Relaxed structures from a DFT study of Ti(CH3CH(CH3)O)(CH3C(CH3)O) adsorbed on Al-terminated Al3Ti(110)

They can include metastable forms and reference structures, such as a clean host or a free molecule. Learned potentials proposed many of the starting structures, and made any amorphous part.

A slab (Al66C6H13O2Ti19, net moment 0.8 μB), relaxed in rev-vdW-DF2 with the first 48 atoms held:
106
Lattice="10.842 0 0 -2.7105 12.9145 0 0 0 25" pbc="T T F"
Al 1.355 2.152 6
Al 4.066 2.152 6
Al 6.776 2.152 6
Al 9.487 2.152 6
Al -1.355 6.457 6
Al 1.355 6.457 6
Al 4.066 6.457 6
Al 6.776 6.457 6
Al -1.355 10.762 6
Al 1.355 10.762 6
Al 4.066 10.762 6
Al 6.776 10.762 6
Al 0 0 7.355
Ti 2.711 0 7.355
Al 5.421 0 7.355
Ti 8.132 0 7.355
Ti 0 4.305 7.355
Al 2.71 4.305 7.355
Ti 5.421 4.305 7.355
Al 8.132 4.305 7.355
Al 0 8.61 7.355
Ti 2.711 8.61 7.355
Al 5.421 8.61 7.355
Ti 8.131 8.61 7.355
Al 1.355 2.152 8.71
Al 4.066 2.152 8.71
Al 6.776 2.152 8.71
Al 9.487 2.152 8.71
Al -1.355 6.457 8.71
Al 1.355 6.457 8.71
Al 4.066 6.457 8.71
Al 6.776 6.457 8.71
Al -1.355 10.762 8.71
Al 1.355 10.762 8.71
Al 4.066 10.762 8.71
Al 6.776 10.762 8.71
Ti 0 0 10.066
Al 2.711 0 10.066
Ti 5.421 0 10.066
Al 8.132 0 10.066
Al 0 4.305 10.066
Ti 2.71 4.305 10.066
Al 5.421 4.305 10.066
Ti 8.132 4.305 10.066
Ti 0 8.61 10.066
Al 2.711 8.61 10.066
Ti 5.421 8.61 10.066
Al 8.131 8.61 10.066
Al 4.065 2.148 11.397
Al 6.776 2.145 11.436
Al 9.49 2.145 11.382
Al 1.354 2.152 11.402
Al -1.353 6.46 11.396
Al 1.351 6.461 11.375
Al 4.065 6.469 11.418
Al 6.779 6.458 11.404
Al -1.355 10.762 11.409
Al 1.358 10.766 11.412
Al 4.067 10.76 11.418
Al 6.775 10.758 11.412
Ti 5.421 4.309 12.737
Ti 2.713 0.011 12.783
Ti 8.137 0.015 12.797
Ti -0.004 4.304 12.763
Ti 2.704 8.591 12.798
Ti 8.127 8.599 12.787
Al 2.701 4.344 12.918
Al 8.139 4.257 12.919
Al 5.427 0.046 13.011
Al -0.008 8.63 12.955
Al 5.411 8.57 13.01
Al -2.703 12.895 12.954
Al 9.528 2.132 14.014
Al 4.023 2.168 14.048
Al 1.304 6.464 13.999
Al 9.485 6.454 14.037
Al 1.349 2.158 14.054
Al 6.807 6.434 14.056
Al -1.356 10.763 14.07
Al 1.362 10.764 14.064
Al 4.065 10.766 14.068
Al 6.768 10.761 14.064
Al 4.008 6.457 14.22
Al 6.83 2.131 14.264
Ti 5.438 4.306 15.432
O 6.488 2.69 16.01
H 8.768 4.232 15.997
O 4.175 5.722 15.99
H 4.206 8.359 16.646
H 1.947 7.156 16.807
C 6.845 3.772 16.908
C 8.321 4.054 16.987
H 5.678 7.543 17.248
H 1.899 5.441 17.32
C 3.888 6.314 17.292
C 4.595 7.656 17.402
H 8.871 3.217 17.464
C 2.385 6.413 17.494
H 8.495 4.957 17.594
H 4.308 5.617 18.037
H 5.116 3.317 18.169
C 6.202 3.501 18.253
H 4.425 8.094 18.397
H 2.166 6.733 18.523
H 6.638 2.602 18.731
H 6.356 4.355 18.93

A slab (Al66C6H13O2Ti19, net moment 0.3 μB), relaxed in rev-vdW-DF2 with the first 48 atoms held:
106
Lattice="10.842 0 0 -2.7105 12.9145 0 0 0 25" pbc="T T F"
Al 1.355 2.152 6
Al 4.066 2.152 6
Al 6.776 2.152 6
Al 9.487 2.152 6
Al -1.355 6.457 6
Al 1.355 6.457 6
Al 4.066 6.457 6
Al 6.776 6.457 6
Al -1.355 10.762 6
Al 1.355 10.762 6
Al 4.066 10.762 6
Al 6.776 10.762 6
Al 0 0 7.355
Ti 2.711 0 7.355
Al 5.421 0 7.355
Ti 8.132 0 7.355
Ti 0 4.305 7.355
Al 2.71 4.305 7.355
Ti 5.421 4.305 7.355
Al 8.132 4.305 7.355
Al 0 8.61 7.355
Ti 2.711 8.61 7.355
Al 5.421 8.61 7.355
Ti 8.131 8.61 7.355
Al 1.355 2.152 8.71
Al 4.066 2.152 8.71
Al 6.776 2.152 8.71
Al 9.487 2.152 8.71
Al -1.355 6.457 8.71
Al 1.355 6.457 8.71
Al 4.066 6.457 8.71
Al 6.776 6.457 8.71
Al -1.355 10.762 8.71
Al 1.355 10.762 8.71
Al 4.066 10.762 8.71
Al 6.776 10.762 8.71
Ti 0 0 10.066
Al 2.711 0 10.066
Ti 5.421 0 10.066
Al 8.132 0 10.066
Al 0 4.305 10.066
Ti 2.71 4.305 10.066
Al 5.421 4.305 10.066
Ti 8.132 4.305 10.066
Ti 0 8.61 10.066
Al 2.711 8.61 10.066
Ti 5.421 8.61 10.066
Al 8.131 8.61 10.066
Al 4.068 2.151 11.396
Al 6.779 2.163 11.42
Al 9.494 2.152 11.361
Al 1.355 6.456 11.414
Al 4.064 6.461 11.417
Al 6.767 6.466 11.409
Al 9.484 6.454 11.409
Al -1.346 10.759 11.389
Al 1.356 10.752 11.393
Al 4.068 10.755 11.422
Al 6.784 10.754 11.389
Al 1.362 2.152 11.46
Ti 8.153 0.004 12.699
Ti -0.01 4.302 12.765
Ti 5.414 4.298 12.788
Ti 2.721 8.635 12.809
Ti 8.139 8.627 12.784
Ti 0.019 12.905 12.756
Al 0.025 0.039 12.863
Al 2.723 12.896 12.896
Al 2.693 4.274 13.03
Al 8.115 4.322 12.976
Al 0.01 8.6 12.962
Al 5.42 8.663 13.025
Al 4.067 2.125 14.047
Al -1.316 10.781 14.034
Al 1.353 10.768 14.029
Al 6.855 10.765 14.044
Al 6.761 2.116 14.098
Al 9.484 2.242 14.053
Al -1.352 6.459 14.065
Al 1.358 6.454 14.068
Al 4.071 6.468 14.066
Al 6.774 6.468 14.066
Al 4.073 10.851 14.225
Al 1.371 2.062 14.278
Ti 8.419 0.062 15.312
O 9.757 1.42 15.764
O 4.38 11.643 15.949
C 0.342 1.714 16.116
H -1.875 12.516 16.298
H -0.105 3.828 16.417
C 0.861 0.525 16.898
H 2.539 11.636 16.866
C 0.325 2.975 16.965
H 3.512 9.344 16.981
H 1.906 0.696 17.201
C 3.599 11.503 17.161
H 1.353 3.248 17.252
H 6.559 0.684 17.668
C 3.8 10.105 17.722
H 0.258 0.366 17.814
H -0.264 2.819 17.889
H 4.857 9.949 17.99
C 3.996 12.607 18.127
H 5.054 12.503 18.42
H 3.183 9.96 18.621
H 3.386 12.563 19.04

A slab (Al66C6H13O2Ti19, net moment 0.7 μB), relaxed in rev-vdW-DF2 with the first 48 atoms held:
106
Lattice="10.842 0 0 -2.7105 12.9145 0 0 0 25" pbc="T T F"
Al 1.355 2.152 6
Al 4.066 2.152 6
Al 6.776 2.152 6
Al 9.487 2.152 6
Al -1.355 6.457 6
Al 1.355 6.457 6
Al 4.066 6.457 6
Al 6.776 6.457 6
Al -1.355 10.762 6
Al 1.355 10.762 6
Al 4.066 10.762 6
Al 6.776 10.762 6
Al 0 0 7.355
Ti 2.711 0 7.355
Al 5.421 0 7.355
Ti 8.132 0 7.355
Ti 0 4.305 7.355
Al 2.71 4.305 7.355
Ti 5.421 4.305 7.355
Al 8.132 4.305 7.355
Al 0 8.61 7.355
Ti 2.711 8.61 7.355
Al 5.421 8.61 7.355
Ti 8.131 8.61 7.355
Al 1.355 2.152 8.71
Al 4.066 2.152 8.71
Al 6.776 2.152 8.71
Al 9.487 2.152 8.71
Al -1.355 6.457 8.71
Al 1.355 6.457 8.71
Al 4.066 6.457 8.71
Al 6.776 6.457 8.71
Al -1.355 10.762 8.71
Al 1.355 10.762 8.71
Al 4.066 10.762 8.71
Al 6.776 10.762 8.71
Ti 0 0 10.066
Al 2.711 0 10.066
Ti 5.421 0 10.066
Al 8.132 0 10.066
Al 0 4.305 10.066
Ti 2.71 4.305 10.066
Al 5.421 4.305 10.066
Ti 8.132 4.305 10.066
Ti 0 8.61 10.066
Al 2.711 8.61 10.066
Ti 5.421 8.61 10.066
Al 8.131 8.61 10.066
Al 1.356 2.147 11.411
Al 4.069 2.153 11.407
Al 6.78 2.157 11.408
Al 9.488 2.155 11.405
Al -1.353 6.447 11.406
Al 4.058 6.45 11.4
Al 1.358 6.454 11.377
Al 6.773 6.453 11.4
Al -1.35 10.776 11.417
Al 1.359 10.768 11.399
Al 4.062 10.77 11.396
Al 6.778 10.768 11.414
Ti 8.14 8.607 12.726
Ti 0.011 4.317 12.787
Ti 5.426 4.309 12.787
Ti 2.712 8.609 12.771
Ti 0.018 12.904 12.781
Ti 5.424 12.907 12.778
Al 5.435 0.013 12.947
Al 5.408 8.627 12.917
Al 2.724 4.285 12.954
Al 8.137 4.338 12.992
Al -0.001 8.616 12.989
Al 8.131 12.857 12.961
Al 9.498 2.152 14.046
Al 1.405 6.443 14
Al 6.738 6.485 14.044
Al 1.411 10.775 14.042
Al 4.065 10.767 14.041
Al 1.357 2.142 14.059
Al 4.071 2.144 14.063
Al 6.793 2.148 14.06
Al 4.066 6.462 14.052
Al 6.738 10.722 14.147
Al -1.301 6.406 14.176
Al -1.248 10.867 14.213
Ti 8.317 8.682 15.307
O 9.302 7.086 15.93
H 7.798 12.782 15.939
O -1.785 10.409 16.007
C 7.614 10.621 16.219
H -0.767 4.571 16.641
C 7.375 12.062 16.654
H 6.299 12.274 16.749
H 8.353 4.844 17.027
H 0.918 6.49 16.962
H 7.106 8.587 17.092
C 9.384 5.094 17.321
C -1.226 6.596 17.264
C 7.13 9.683 17.331
H 0.334 8.087 17.508
C 0.196 7.001 17.619
H 6.081 9.923 17.56
H 7.863 12.223 17.634
H 8.913 7.101 17.952
H 7.744 9.797 18.242
H 9.556 4.725 18.343
H 0.421 6.72 18.659

A slab (Al66C6H13O2Ti19, net moment 0.3 μB), relaxed in rev-vdW-DF2 with the first 48 atoms held:
106
Lattice="10.842 0 0 -2.7105 12.9145 0 0 0 25" pbc="T T F"
Al 1.355 2.152 6
Al 4.066 2.152 6
Al 6.776 2.152 6
Al 9.487 2.152 6
Al -1.355 6.457 6
Al 1.355 6.457 6
Al 4.066 6.457 6
Al 6.776 6.457 6
Al -1.355 10.762 6
Al 1.355 10.762 6
Al 4.066 10.762 6
Al 6.776 10.762 6
Al 0 0 7.355
Ti 2.711 0 7.355
Al 5.421 0 7.355
Ti 8.132 0 7.355
Ti 0 4.305 7.355
Al 2.71 4.305 7.355
Ti 5.421 4.305 7.355
Al 8.132 4.305 7.355
Al 0 8.61 7.355
Ti 2.711 8.61 7.355
Al 5.421 8.61 7.355
Ti 8.131 8.61 7.355
Al 1.355 2.152 8.71
Al 4.066 2.152 8.71
Al 6.776 2.152 8.71
Al 9.487 2.152 8.71
Al -1.355 6.457 8.71
Al 1.355 6.457 8.71
Al 4.066 6.457 8.71
Al 6.776 6.457 8.71
Al -1.355 10.762 8.71
Al 1.355 10.762 8.71
Al 4.066 10.762 8.71
Al 6.776 10.762 8.71
Ti 0 0 10.066
Al 2.711 0 10.066
Ti 5.421 0 10.066
Al 8.132 0 10.066
Al 0 4.305 10.066
Ti 2.71 4.305 10.066
Al 5.421 4.305 10.066
Ti 8.132 4.305 10.066
Ti 0 8.61 10.066
Al 2.711 8.61 10.066
Ti 5.421 8.61 10.066
Al 8.131 8.61 10.066
Al 1.357 2.163 11.419
Al 4.073 2.152 11.361
Al 9.489 2.151 11.396
Al 1.346 6.466 11.409
Al 4.063 6.454 11.409
Al 6.776 6.456 11.414
Al 9.485 6.461 11.417
Al -1.353 10.756 11.423
Al 1.363 10.755 11.39
Al 4.075 10.759 11.389
Al 6.777 10.752 11.392
Al 6.783 2.152 11.461
Ti 2.731 0.005 12.699
Ti -0.007 4.298 12.788
Ti 5.411 4.303 12.765
Ti 2.718 8.627 12.784
Ti 8.142 8.635 12.809
Ti 5.439 12.905 12.757
Al 5.445 0.039 12.864
Al -2.699 12.896 12.896
Al 2.694 4.323 12.976
Al 8.114 4.274 13.03
Al 5.431 8.599 12.962
Al -0.001 8.662 13.026
Al 9.489 2.125 14.047
Al 1.433 10.764 14.046
Al 4.105 10.781 14.034
Al 6.774 10.768 14.027
Al 1.34 2.117 14.096
Al 4.063 2.243 14.054
Al -1.351 6.468 14.066
Al 1.353 6.468 14.066
Al 4.069 6.459 14.065
Al 6.778 6.454 14.068
Al -1.348 10.851 14.227
Al 6.792 2.063 14.279
Ti 3.001 0.062 15.311
O 4.337 1.422 15.764
O -1.047 11.65 15.948
C 5.765 1.716 16.116
H 3.551 12.519 16.301
H 5.317 3.832 16.416
H 7.919 11.756 16.789
C 6.285 0.53 16.9
C 5.747 2.979 16.964
H 8.784 9.428 17.013
C -1.882 11.585 17.131
H 7.329 0.702 17.204
H 6.776 3.253 17.251
H 1.15 0.77 17.585
C -1.767 10.199 17.743
H 5.681 0.37 17.816
H 5.159 2.824 17.888
H -0.731 10.007 18.061
C -1.476 12.702 18.079
H -0.437 12.561 18.422
H 8.415 10.111 18.618
H -2.126 12.714 18.965

A slab (Al66C6H13O2Ti19), relaxed in rev-vdW-DF2 with the first 48 atoms held:
106
Lattice="10.842 0 0 -2.7105 12.9145 0 0 0 25" pbc="T T F"
Al 1.355 2.152 6
Al 4.066 2.152 6
Al 6.776 2.152 6
Al 9.487 2.152 6
Al -1.355 6.457 6
Al 1.355 6.457 6
Al 4.066 6.457 6
Al 6.776 6.457 6
Al -1.355 10.762 6
Al 1.355 10.762 6
Al 4.066 10.762 6
Al 6.776 10.762 6
Al 0 0 7.355
Ti 2.711 0 7.355
Al 5.421 0 7.355
Ti 8.132 0 7.355
Ti 0 4.305 7.355
Al 2.71 4.305 7.355
Ti 5.421 4.305 7.355
Al 8.132 4.305 7.355
Al 0 8.61 7.355
Ti 2.711 8.61 7.355
Al 5.421 8.61 7.355
Ti 8.131 8.61 7.355
Al 1.355 2.152 8.71
Al 4.066 2.152 8.71
Al 6.776 2.152 8.71
Al 9.487 2.152 8.71
Al -1.355 6.457 8.71
Al 1.355 6.457 8.71
Al 4.066 6.457 8.71
Al 6.776 6.457 8.71
Al -1.355 10.762 8.71
Al 1.355 10.762 8.71
Al 4.066 10.762 8.71
Al 6.776 10.762 8.71
Ti 0 0 10.066
Al 2.711 0 10.066
Ti 5.421 0 10.066
Al 8.132 0 10.066
Al 0 4.305 10.066
Ti 2.71 4.305 10.066
Al 5.421 4.305 10.066
Ti 8.132 4.305 10.066
Ti 0 8.61 10.066
Al 2.711 8.61 10.066
Ti 5.421 8.61 10.066
Al 8.131 8.61 10.066
Al 1.356 2.145 11.411
Al 4.067 2.153 11.416
Al 6.781 2.159 11.415
Al 9.487 2.152 11.409
Al 6.773 6.443 11.417
Al -1.35 6.455 11.403
Al 1.36 6.456 11.401
Al 4.06 6.451 11.38
Al -1.355 10.774 11.43
Al 1.362 10.766 11.367
Al 4.065 10.766 11.401
Al 6.775 10.763 11.412
Ti 8.14 8.609 12.688
Ti -0.001 4.312 12.785
Ti 5.418 4.329 12.803
Ti 2.712 8.613 12.766
Ti 0.009 12.892 12.793
Ti 5.431 12.901 12.786
Al 5.426 8.574 12.901
Al 5.437 0.031 12.956
Al 2.704 4.284 12.96
Al 8.125 4.355 13.024
Al 0.003 8.651 12.951
Al -2.7 12.869 13.005
Al 4.026 6.451 14.008
Al 1.404 10.785 13.993
Al 1.357 2.136 14.066
Al 4.07 2.156 14.074
Al 6.786 2.164 14.072
Al 9.489 2.15 14.058
Al -1.311 6.463 14.062
Al 1.364 6.461 14.054
Al 6.768 10.728 14.082
Al 4.078 10.753 14.05
Al 6.731 6.49 14.23
Al -1.312 10.776 14.259
Ti 8.271 8.673 15.384
O 6.947 7.282 15.934
H 0.591 9.197 16.46
C -1.321 10.266 16.562
H 0.749 10.976 16.632
H -1.388 12.45 16.676
H 5.881 4.906 16.751
H 4.389 7.015 16.88
C 0.152 10.095 16.922
H 7.873 11.656 16.907
O 8.808 9.159 17.073
C -1.891 11.571 17.112
H 7.603 5.03 17.217
C 6.522 6.912 17.282
C 6.59 5.402 17.434
H 5.127 8.57 17.357
C 5.138 7.485 17.538
H 7.248 7.391 17.96
H 0.236 9.987 18.02
H -1.744 11.601 18.207
H 6.331 5.116 18.465
H 4.84 7.301 18.581
